Relaxed structures from a DFT study of Sb on Si's site at the intrinsic stacking fault on (111) in SiC (F-43m)

They can include metastable forms, forms that only their symmetry keeps from distorting, and reference structures, such as a clean host or a free molecule. Many lattices were held, and may come from another functional. Learned potentials proposed many of the starting structures, and made any amorphous part.

A periodic cell with the fault and a point defect at one site (132 C, 1 Sb and 131 Si atoms, charge +1), relaxed in r2SCAN:
264
Lattice="9.2362 -5.3325 0 0 10.6651 0 0 0 27.6685" pbc="T T T"
C 4.619 -2.667 1.873
C 7.697 -2.666 1.873
C 0.002 0 1.871
C 3.079 0 1.872
C 6.157 0 1.871
C 1.54 2.666 1.872
C 4.618 2.666 1.872
C 7.698 2.666 1.873
C 0 5.332 1.873
C 3.079 5.331 1.87
C 6.158 5.332 1.873
C 1.54 7.998 1.873
Si 6.158 -3.555 2.494
Si 1.54 -0.889 2.491
Si 4.619 -0.889 2.491
Si 7.695 -0.888 2.49
Si 0 1.777 2.491
Si 3.079 1.777 2.491
Si 6.158 1.777 2.491
Si 1.54 4.443 2.491
Si 4.619 4.443 2.491
Si 7.7 4.445 2.49
Si 0 7.11 2.494
Si 3.079 7.107 2.49
C 6.158 -3.555 4.386
C 1.541 -0.89 4.383
C 4.617 -0.89 4.383
C 7.692 -0.886 4.38
C 0 1.779 4.383
C 3.079 1.777 4.384
C 6.158 1.779 4.383
C 1.539 4.443 4.383
C 4.62 4.443 4.383
C 7.703 4.447 4.38
C 0.001 7.109 4.387
C 3.079 7.103 4.38
Si 7.699 -4.443 5.004
Si 6.156 -1.777 5.004
Si 9.228 -1.773 4.992
Si 1.539 0.888 4.999
Si 4.619 0.888 4.999
Si 7.696 0.89 5.004
Si 3.079 3.555 4.999
Si 6.167 3.56 4.993
Si 1.539 6.219 5.004
Si 4.619 6.219 5.004
Si 0.002 8.888 5.004
Si 3.079 8.877 4.992
C 7.701 -4.44 6.898
C 6.153 -1.777 6.898
C 9.218 -1.767 6.879
C 1.541 0.889 6.9
C 4.618 0.889 6.9
C 7.693 0.892 6.898
C 3.079 3.554 6.9
C 6.177 3.566 6.879
C 1.538 6.216 6.899
C 4.62 6.216 6.898
C 0.006 8.888 6.899
C 3.079 8.865 6.879
Si 7.689 -2.664 7.519
Si 3.079 -0.033 7.473
Si 6.159 -0.001 7.522
Si 9.23 0.005 7.519
Si 1.512 2.682 7.472
Si 4.646 2.682 7.473
Si 7.705 2.669 7.519
Si 3.079 5.334 7.522
Si 6.165 5.338 7.519
Si 1.538 7.99 7.519
Si 4.62 7.99 7.519
Si -0.001 10.664 7.522
C 7.674 -2.657 9.413
C 3.079 -0.165 9.356
C 0.005 0.003 9.417
C 6.153 0.003 9.417
C 9.217 0.015 9.413
C 1.396 2.749 9.356
C 4.761 2.749 9.356
C 7.72 2.675 9.413
C 3.079 5.327 9.417
C 6.177 5.348 9.413
C 1.536 7.974 9.413
C 4.622 7.974 9.413
Si 6.158 -3.555 10.046
Si 9.179 -3.556 10.048
Si 4.648 -0.938 10.048
Si 7.693 -0.887 10.049
Sb 3.078 1.777 10.044
Si 6.215 1.776 10.048
Si 7.702 4.446 10.049
Si 1.512 4.494 10.048
Si 4.646 4.494 10.048
Si 0 7.11 10.046
Si 3.079 7.105 10.049
Si 1.51 9.727 10.048
C 6.157 -3.555 11.932
C 1.54 -0.889 11.933
C 4.617 -0.889 11.933
C 7.697 -0.889 11.934
C 0.001 1.778 11.933
C 6.157 1.778 11.933
C 1.539 4.443 11.933
C 4.618 4.443 11.933
C 7.697 4.444 11.934
C 0 7.11 11.932
C 3.078 7.11 11.934
C 3.078 1.777 12.106
Si 6.161 -1.781 12.576
Si 9.234 -1.776 12.577
Si 1.507 0.87 12.618
Si 4.65 0.87 12.618
Si 7.702 0.887 12.575
Si 3.079 3.592 12.618
Si 6.16 3.557 12.577
Si 9.232 3.552 12.575
Si 1.538 6.226 12.576
Si 4.619 6.226 12.576
Si 7.692 6.22 12.576
Si 3.079 8.884 12.577
C 7.696 -4.443 14.46
C 3.079 -1.776 14.462
C 6.157 -1.778 14.46
C 1.53 0.883 14.485
C 4.627 0.883 14.485
C 7.697 0.889 14.46
C 0.001 3.554 14.462
C 3.079 3.566 14.485
C 6.156 3.554 14.462
C 1.539 6.222 14.46
C 4.618 6.222 14.46
C 0 8.887 14.46
Si 6.157 -3.555 15.098
Si 9.229 -3.553 15.109
Si 4.62 -0.895 15.109
Si 7.696 -0.889 15.099
Si 3.079 1.778 15.108
Si 6.164 1.779 15.109
Si 1.534 4.449 15.109
Si 4.623 4.449 15.109
Si 7.697 4.444 15.099
Si 0 7.11 15.098
Si 3.079 7.11 15.099
Si 1.537 9.77 15.109
C 6.157 -3.555 16.983
C 9.234 -3.554 16.99
C 4.618 -0.892 16.99
C 7.696 -0.889 16.984
C 3.079 1.778 16.989
C 6.16 1.779 16.99
C 1.537 4.445 16.99
C 4.62 4.445 16.99
C 7.698 4.444 16.984
C 0 7.11 16.983
C 3.079 7.109 16.984
C 1.539 9.774 16.99
Si 6.158 -1.779 17.617
Si 9.234 -1.776 17.619
Si 1.538 0.888 17.618
Si 4.619 0.888 17.617
Si 7.698 0.888 17.617
Si 3.079 3.556 17.618
Si 6.159 3.556 17.619
Si 1.539 6.222 17.617
Si 4.619 6.223 17.617
Si 7.696 6.221 17.617
Si -0.001 8.886 17.617
Si 3.079 8.885 17.619
C 3.079 -1.778 19.497
C 6.158 -1.778 19.496
C 1.539 0.888 19.496
C 4.618 0.888 19.496
C 7.697 0.888 19.496
C -0.001 3.555 19.497
C 3.079 3.555 19.496
C 6.158 3.555 19.497
C 1.539 6.222 19.496
C 4.618 6.222 19.496
C 7.696 6.221 19.496
C -0.001 8.887 19.496
Si 4.618 -2.666 20.126
Si 7.697 -2.667 20.126
Si -0.001 -0.001 20.125
Si 3.079 0 20.125
Si 6.158 0 20.125
Si 1.539 2.666 20.125
Si 4.618 2.666 20.125
Si 7.697 2.666 20.126
Si 0 5.332 20.126
Si 3.079 5.333 20.125
Si 6.157 5.333 20.126
Si 1.539 7.999 20.126
C 4.618 -2.667 22.008
C 7.697 -2.667 22.008
C 0 -0.001 22.007
C 3.079 0 22.007
C 6.158 0 22.007
C 1.539 2.666 22.007
C 4.618 2.666 22.007
C 7.697 2.666 22.008
C 0 5.332 22.008
C 3.079 5.332 22.007
C 6.157 5.332 22.008
C 1.539 7.998 22.008
Si 6.157 -3.555 22.634
Si 1.539 -0.889 22.634
Si 4.618 -0.889 22.634
Si 7.697 -0.889 22.634
Si 0 1.777 22.634
Si 3.079 1.777 22.633
Si 6.157 1.777 22.634
Si 1.539 4.443 22.634
Si 4.618 4.443 22.634
Si 7.697 4.443 22.634
Si 0 7.11 22.634
Si 3.079 7.11 22.634
C 6.158 -3.555 24.518
C 1.54 -0.889 24.518
C 4.618 -0.889 24.518
C 7.697 -0.889 24.518
C 0 1.777 24.518
C 3.079 1.777 24.517
C 6.158 1.777 24.518
C 1.54 4.443 24.518
C 4.618 4.443 24.518
C 7.697 4.443 24.518
C 0 7.11 24.518
C 3.079 7.11 24.518
Si 7.697 -4.444 25.143
Si 3.079 -1.778 25.143
Si 6.158 -1.778 25.143
Si 1.54 0.888 25.142
Si 4.618 0.889 25.142
Si 7.697 0.888 25.143
Si 0 3.555 25.143
Si 3.079 3.554 25.142
Si 6.158 3.555 25.143
Si 1.539 6.221 25.143
Si 4.618 6.221 25.143
Si 0 8.887 25.143
C 7.698 -4.444 27.03
C 3.079 -1.778 27.03
C 6.158 -1.778 27.03
C 1.54 0.888 27.029
C 4.618 0.888 27.029
C 7.697 0.888 27.03
C 0 3.555 27.03
C 3.079 3.554 27.029
C 6.158 3.555 27.03
C 1.54 6.221 27.03
C 4.619 6.221 27.03
C 0.001 8.887 27.03
Si 4.619 -2.667 27.652
Si 7.697 -2.667 27.652
Si 0.001 0 27.651
Si 3.079 0 27.651
Si 6.157 0 27.651
Si 1.54 2.666 27.651
Si 4.619 2.666 27.651
Si 7.698 2.666 27.652
Si 0 5.332 27.652
Si 3.079 5.331 27.651
Si 6.158 5.332 27.652
Si 1.54 7.998 27.652

A periodic cell with the fault and a point defect at one site (132 C, 1 Sb and 131 Si atoms, charge +1), relaxed in r2SCAN:
264
Lattice="9.2362 -5.3325 0 0 10.6651 0 0 0 27.6685" pbc="T T T"
C 3.078 -0.166 1.816
C 1.396 2.748 1.816
C 4.761 2.748 1.816
C 7.673 -2.658 1.872
C 0.004 0.002 1.876
C 6.152 0.002 1.876
C 9.216 0.015 1.872
C 7.719 2.675 1.872
C 3.078 5.326 1.876
C 6.176 5.348 1.872
C 1.535 7.973 1.872
C 4.621 7.974 1.872
Si 6.156 -3.555 2.507
Si 9.178 -3.557 2.508
Si 4.648 -0.938 2.508
Si 7.692 -0.887 2.509
Sb 3.078 1.777 2.506
Si 6.214 1.775 2.508
Si 7.7 4.446 2.509
Si 1.511 4.494 2.508
Si 4.645 4.494 2.508
Si -0.001 7.11 2.507
Si 3.078 7.105 2.509
Si 1.509 9.727 2.508
C 6.157 -3.555 4.394
C 1.539 -0.889 4.394
C 4.618 -0.889 4.394
C 7.697 -0.889 4.394
C 0 1.777 4.394
C 6.157 1.777 4.394
C 1.539 4.444 4.394
C 4.618 4.444 4.394
C 7.696 4.444 4.394
C 0 7.11 4.394
C 3.078 7.11 4.394
C 3.078 1.778 4.57
Si 6.162 -1.781 5.032
Si 9.233 -1.776 5.031
Si 7.702 0.886 5.032
Si 6.16 3.556 5.032
Si 9.231 3.552 5.032
Si 1.539 6.227 5.032
Si 4.618 6.227 5.032
Si 7.692 6.219 5.033
Si 3.079 8.885 5.032
Si 1.506 0.87 5.075
Si 4.651 0.87 5.075
Si 3.079 3.593 5.075
C 3.079 -1.776 6.911
C 6.159 -1.777 6.912
C 1.53 0.884 6.937
C 4.628 0.883 6.937
C 7.698 0.888 6.912
C 0.001 3.555 6.911
C 3.079 3.567 6.937
C 6.157 3.555 6.912
C 1.54 6.223 6.912
C 4.618 6.223 6.912
C 7.696 6.22 6.913
C -0.001 8.888 6.912
Si 4.62 -2.665 7.546
Si 7.697 -2.667 7.546
Si 7.697 2.665 7.545
Si 0.001 5.333 7.546
Si 6.156 5.333 7.546
Si 1.539 8 7.546
Si 3.079 -0.004 7.556
Si 6.166 -0.004 7.559
Si 1.536 2.669 7.556
Si 4.622 2.669 7.556
Si 3.079 5.343 7.559
Si 9.228 5.328 7.559
C 4.619 -2.665 9.425
C 7.699 -2.666 9.426
C 3.08 0 9.431
C 6.162 -0.002 9.434
C 1.539 2.668 9.431
C 4.62 2.667 9.431
C 7.697 2.666 9.425
C 0.002 5.333 9.425
C 3.08 5.338 9.433
C 6.158 5.333 9.426
C 9.233 5.331 9.433
C 1.54 8 9.426
Si 6.158 -3.555 10.056
Si 1.539 -0.889 10.06
Si 4.62 -0.889 10.06
Si 7.701 -0.89 10.06
Si 0 1.777 10.06
Si 3.08 1.778 10.06
Si 6.16 1.777 10.06
Si 1.54 4.446 10.06
Si 4.619 4.446 10.06
Si 7.695 4.443 10.06
Si 0.001 7.111 10.056
Si 3.08 7.114 10.06
C 6.159 -3.554 11.937
C 1.54 -0.889 11.939
C 4.62 -0.889 11.939
C 7.7 -0.889 11.939
C 0.001 1.778 11.939
C 3.08 1.778 11.939
C 6.159 1.778 11.939
C 1.541 4.445 11.939
C 4.619 4.445 11.939
C 7.697 4.443 11.939
C 0.001 7.111 11.936
C 3.08 7.112 11.939
Si 7.698 -4.444 12.571
Si 3.08 -1.776 12.572
Si 6.159 -1.777 12.571
Si 1.54 0.889 12.572
Si 4.62 0.889 12.572
Si 7.699 0.889 12.571
Si 0.002 3.555 12.572
Si 3.08 3.556 12.572
Si 6.158 3.555 12.572
Si 1.541 6.223 12.571
Si 4.619 6.223 12.571
Si 0.001 8.888 12.571
C 7.698 -4.444 14.458
C 3.08 -1.777 14.458
C 6.159 -1.778 14.458
C 1.54 0.889 14.458
C 4.619 0.889 14.458
C 7.698 0.889 14.458
C 0.002 3.555 14.458
C 3.08 3.555 14.458
C 6.158 3.555 14.458
C 1.541 6.222 14.458
C 4.619 6.222 14.458
C 0.001 8.887 14.458
Si 6.159 -3.555 15.088
Si 1.54 -0.889 15.088
Si 4.619 -0.889 15.088
Si 7.698 -0.889 15.088
Si 0.001 1.778 15.088
Si 3.08 1.778 15.088
Si 6.159 1.778 15.088
Si 1.541 4.444 15.088
Si 4.619 4.444 15.088
Si 7.698 4.444 15.088
Si 0.001 7.11 15.088
Si 3.08 7.11 15.088
C 6.158 -3.556 16.977
C 1.54 -0.889 16.977
C 4.619 -0.889 16.977
C 7.698 -0.889 16.977
C 0.001 1.777 16.977
C 3.079 1.777 16.976
C 6.158 1.777 16.977
C 1.54 4.443 16.977
C 4.619 4.443 16.977
C 7.698 4.443 16.977
C 0.001 7.109 16.977
C 3.08 7.109 16.977
Si 7.698 -4.444 17.6
Si 3.08 -1.778 17.6
Si 6.158 -1.778 17.6
Si 1.54 0.888 17.6
Si 4.619 0.888 17.6
Si 7.698 0.888 17.6
Si 0.001 3.555 17.6
Si 3.08 3.554 17.6
Si 6.158 3.555 17.6
Si 1.54 6.221 17.601
Si 4.619 6.221 17.601
Si 0.001 8.887 17.6
C 7.697 -4.444 19.486
C 3.079 -1.779 19.486
C 6.158 -1.778 19.486
C 1.54 0.888 19.485
C 4.618 0.888 19.485
C 7.697 0.888 19.486
C 0 3.554 19.486
C 3.079 3.554 19.485
C 6.158 3.554 19.486
C 1.54 6.22 19.486
C 4.619 6.221 19.486
C 0 8.887 19.486
Si 4.619 -2.667 20.109
Si 7.697 -2.667 20.109
Si 0.001 -0.001 20.108
Si 3.079 -0.001 20.108
Si 6.157 0 20.108
Si 1.54 2.665 20.108
Si 4.618 2.666 20.108
Si 7.697 2.665 20.109
Si 0 5.332 20.109
Si 3.079 5.331 20.108
Si 6.158 5.332 20.109
Si 1.54 7.998 20.109
C 7.696 -2.667 21.999
C 0.001 0 21.996
C 3.079 -0.001 21.998
C 6.156 0 21.996
C 1.539 2.665 21.998
C 4.618 2.665 21.998
C 7.697 2.666 21.999
C -0.001 5.332 21.999
C 3.079 5.33 21.996
C 6.158 5.332 21.999
C 1.539 7.997 21.999
C 4.618 7.997 21.999
Si 1.539 -0.89 22.617
Si 4.618 -0.89 22.617
Si 7.694 -0.888 22.616
Si 0 1.776 22.617
Si 3.079 1.777 22.617
Si 6.157 1.777 22.617
Si 1.539 4.443 22.617
Si 4.618 4.443 22.617
Si 7.699 4.444 22.616
Si 0 7.109 22.62
Si 3.079 7.106 22.616
Si 6.157 7.109 22.62
C 4.616 -0.891 24.509
C 7.69 -0.887 24.506
C -0.001 1.778 24.509
C 3.078 1.777 24.51
C 6.157 1.778 24.509
C 1.537 4.442 24.509
C 4.619 4.442 24.509
C 7.702 4.446 24.506
C -0.001 7.109 24.512
C 3.078 7.102 24.506
C 6.157 7.109 24.512
C 1.54 9.775 24.509
Si 7.698 -4.443 25.131
Si 6.154 -1.778 25.131
Si 9.227 -1.774 25.119
Si 1.538 0.887 25.125
Si 4.618 0.887 25.125
Si 7.694 0.889 25.131
Si 3.078 3.555 25.125
Si 6.165 3.559 25.119
Si 1.538 6.218 25.131
Si 4.618 6.218 25.131
Si 0.001 8.887 25.13
Si 3.078 8.877 25.119
C 7.7 -4.441 27.025
C 6.151 -1.777 27.025
C 9.217 -1.768 27.007
C 1.54 0.888 27.027
C 4.616 0.888 27.026
C 7.692 0.892 27.025
C 3.078 3.553 27.027
C 6.175 3.565 27.007
C 1.537 6.215 27.025
C 4.619 6.215 27.025
C 0.004 8.888 27.025
C 3.078 8.865 27.007
Si 7.688 -2.664 27.646
Si 3.078 -0.033 27.601
Si 6.158 -0.002 27.649
Si 9.229 0.005 27.646
Si 1.511 2.681 27.6
Si 4.645 2.681 27.6
Si 7.704 2.668 27.646
Si 3.078 5.333 27.649
Si 6.163 5.337 27.646
Si 9.234 5.331 27.649
Si 1.537 7.989 27.646
Si 4.619 7.989 27.646

A periodic cell with the fault and a point defect at one site (132 C, 1 Sb and 131 Si atoms, charge +1), relaxed in r2SCAN:
264
Lattice="9.2362 -5.3325 0 0 10.6651 0 0 0 27.6685" pbc="T T T"
C 4.618 -2.667 1.881
C 7.697 -2.667 1.881
C 3.078 -0.001 1.881
C 6.157 0 1.881
C 1.539 2.665 1.881
C 4.618 2.666 1.881
C 7.697 2.666 1.881
C 0 5.332 1.881
C 3.079 5.332 1.881
C 6.158 5.332 1.88
C 1.539 7.999 1.881
C 0 -0.001 2.057
Si 6.155 -3.554 2.518
Si 4.623 -0.892 2.519
Si 7.697 -0.884 2.519
Si 3.081 1.779 2.518
Si 6.153 1.774 2.519
Si 1.54 4.449 2.519
Si 4.613 4.441 2.519
Si 0 7.107 2.518
Si 3.083 7.107 2.519
Si 1.572 -0.908 2.562
Si 0 1.815 2.562
Si 7.664 4.425 2.562
C 6.158 -3.556 4.398
C 1.549 -0.895 4.425
C 4.619 -0.89 4.399
C 7.698 -0.888 4.399
C 0 1.789 4.425
C 3.078 1.777 4.398
C 6.156 1.777 4.399
C 1.539 4.445 4.399
C 4.617 4.442 4.399
C 7.687 4.438 4.424
C 0 7.111 4.398
C 3.08 7.11 4.399
Si 7.693 -4.442 5.043
Si 3.088 -1.783 5.045
Si 6.159 -1.778 5.032
Si 1.543 0.891 5.043
Si 4.618 0.887 5.032
Si 7.696 0.89 5.032
Si 6.149 3.55 5.045
Si 0 3.565 5.045
Si 3.077 3.555 5.032
Si 1.54 6.222 5.032
Si 4.619 6.22 5.032
Si 0 8.883 5.043
C 7.696 -4.443 6.918
C 3.083 -1.78 6.92
C 6.158 -1.778 6.912
C 1.54 0.889 6.918
C 4.618 0.888 6.912
C 7.697 0.89 6.912
C 0 3.56 6.92
C 3.078 3.555 6.912
C 6.154 3.553 6.92
C 1.54 6.222 6.912
C 4.619 6.221 6.912
C 0 8.887 6.918
Si 4.621 -2.668 7.547
Si 7.697 -2.665 7.547
Si 0 0 7.548
Si 3.08 -0.001 7.547
Si 6.157 0 7.543
Si 1.539 2.668 7.547
Si 4.615 2.665 7.547
Si 7.696 2.665 7.547
Si 0 5.336 7.547
Si 3.079 5.333 7.543
Si 6.156 5.332 7.547
Si 1.541 7.998 7.547
C 4.62 -2.667 9.426
C 7.697 -2.665 9.427
C 0 0 9.427
C 3.08 0 9.427
C 6.158 0 9.424
C 1.54 2.667 9.427
C 4.617 2.666 9.426
C 7.697 2.666 9.427
C 0 5.335 9.426
C 3.079 5.333 9.424
C 6.157 5.333 9.427
C 1.54 7.999 9.427
Si 6.158 -3.555 10.055
Si 1.54 -0.889 10.054
Si 4.619 -0.889 10.054
Si 7.697 -0.888 10.054
Si 0 1.778 10.054
Si 3.079 1.778 10.055
Si 6.157 1.777 10.054
Si 1.54 4.445 10.054
Si 4.618 4.444 10.054
Si 7.697 4.444 10.054
Si 0 7.111 10.055
Si 3.08 7.11 10.054
C 6.158 -3.555 11.936
C 1.54 -0.888 11.936
C 4.619 -0.888 11.935
C 7.698 -0.888 11.935
C 0.001 1.778 11.936
C 3.079 1.778 11.936
C 6.158 1.778 11.935
C 1.54 4.445 11.935
C 4.619 4.444 11.935
C 7.698 4.444 11.936
C 0.001 7.111 11.936
C 3.08 7.11 11.935
Si 7.698 -4.443 12.567
Si 3.08 -1.777 12.566
Si 6.158 -1.777 12.567
Si 1.54 0.889 12.567
Si 4.619 0.889 12.567
Si 7.697 0.889 12.567
Si 0.001 3.556 12.566
Si 3.079 3.556 12.567
Si 6.158 3.555 12.566
Si 1.54 6.222 12.567
Si 4.619 6.222 12.567
Si 0.001 8.888 12.567
C 7.698 -4.443 14.455
C 3.08 -1.777 14.455
C 6.159 -1.777 14.455
C 1.541 0.889 14.455
C 4.619 0.889 14.455
C 7.698 0.889 14.455
C 0.001 3.556 14.455
C 3.08 3.556 14.455
C 6.159 3.556 14.455
C 1.54 6.222 14.455
C 4.619 6.222 14.455
C 0.001 8.888 14.455
Si 6.158 -3.554 15.083
Si 1.54 -0.888 15.082
Si 4.619 -0.888 15.083
Si 7.698 -0.888 15.083
Si 0.001 1.778 15.082
Si 3.08 1.778 15.083
Si 6.159 1.778 15.083
Si 1.541 4.444 15.083
Si 4.619 4.445 15.083
Si 7.698 4.445 15.082
Si 0.001 7.111 15.083
Si 3.08 7.111 15.083
C 6.159 -3.554 16.974
C 1.54 -0.888 16.973
C 4.619 -0.888 16.974
C 7.698 -0.888 16.974
C 0.001 1.778 16.973
C 3.08 1.778 16.974
C 6.159 1.778 16.974
C 1.541 4.444 16.974
C 4.619 4.445 16.974
C 7.698 4.444 16.973
C 0.001 7.111 16.974
C 3.08 7.111 16.974
Si 7.698 -4.443 17.594
Si 3.079 -1.777 17.594
Si 6.159 -1.777 17.595
Si 1.541 0.889 17.594
Si 4.62 0.889 17.595
Si 7.698 0.889 17.595
Si 0.001 3.555 17.593
Si 3.08 3.556 17.595
Si 6.159 3.556 17.593
Si 1.541 6.222 17.595
Si 4.619 6.222 17.595
Si 0.001 8.888 17.594
C 7.698 -4.444 19.482
C 3.079 -1.776 19.481
C 6.158 -1.777 19.483
C 1.54 0.889 19.482
C 4.62 0.889 19.483
C 7.698 0.889 19.483
C 0.001 3.554 19.481
C 3.08 3.556 19.483
C 6.16 3.556 19.481
C 1.54 6.221 19.483
C 4.619 6.222 19.483
C 0.001 8.888 19.483
Si 4.617 -2.665 20.101
Si 7.698 -2.666 20.102
Si 0.001 0 20.102
Si 3.08 0 20.102
Si 6.159 0 20.105
Si 1.541 2.667 20.102
Si 4.622 2.668 20.101
Si 7.698 2.667 20.102
Si 0.001 5.33 20.101
Si 3.08 5.333 20.105
Si 6.159 5.333 20.102
Si 1.54 7.999 20.102
C 4.613 -2.663 21.991
C 7.696 -2.667 21.994
C 0.001 0 21.995
C 3.08 0.002 21.994
C 6.158 0 21.998
C 1.542 2.666 21.994
C 4.625 2.67 21.991
C 7.699 2.665 21.994
C 0.001 5.326 21.991
C 3.08 5.333 21.998
C 6.158 5.334 21.994
C 1.539 7.998 21.994
Si 6.15 -3.55 22.604
Si 1.541 -0.889 22.61
Si 4.617 -0.887 22.616
Si 7.697 -0.891 22.616
Si 0.001 1.778 22.61
Si 3.088 1.782 22.604
Si 6.16 1.778 22.616
Si 1.541 4.442 22.616
Si 4.62 4.445 22.616
Si 7.697 4.443 22.61
Si 0.001 7.1 22.604
Si 3.078 7.111 22.616
C 6.14 -3.545 24.492
C 1.539 -0.888 24.511
C 4.615 -0.885 24.51
C 7.696 -0.894 24.51
C 0 1.776 24.511
C 3.097 1.788 24.492
C 6.163 1.779 24.51
C 1.541 4.439 24.51
C 4.622 4.447 24.51
C 7.698 4.444 24.511
C 0 7.089 24.492
C 3.074 7.111 24.51
Si 7.67 -4.428 25.085
Si 3.08 -1.778 25.134
Si 6.152 -1.772 25.131
Si 1.567 0.904 25.085
Si 4.626 0.891 25.131
Si 7.696 0.88 25.131
Si 0 3.556 25.134
Si 3.085 3.56 25.131
Si 6.157 3.554 25.134
Si 1.541 6.213 25.131
Si 4.611 6.224 25.131
Si 0 8.855 25.086
C 7.554 -4.362 26.97
C 3.074 -1.775 27.03
C 6.138 -1.763 27.026
C 4.641 0.897 27.026
C 7.693 0.864 27.026
C 1.682 0.971 26.97
C 0 3.548 27.03
C 3.098 3.57 27.026
C 6.163 3.558 27.03
C 1.543 6.196 27.026
C 4.595 6.23 27.026
C 0 8.722 26.97
Si 4.614 -2.664 27.663
Si 7.669 -2.616 27.663
Sb 0 -0.001 27.661
Si 3.136 -0.002 27.663
Si 6.158 0 27.661
Si 7.667 2.617 27.663
Si 1.567 2.716 27.663
Si 4.623 2.668 27.663
Si 0 5.327 27.663
Si 3.079 5.332 27.661
Si 6.1 5.331 27.663
Si 1.569 7.949 27.663
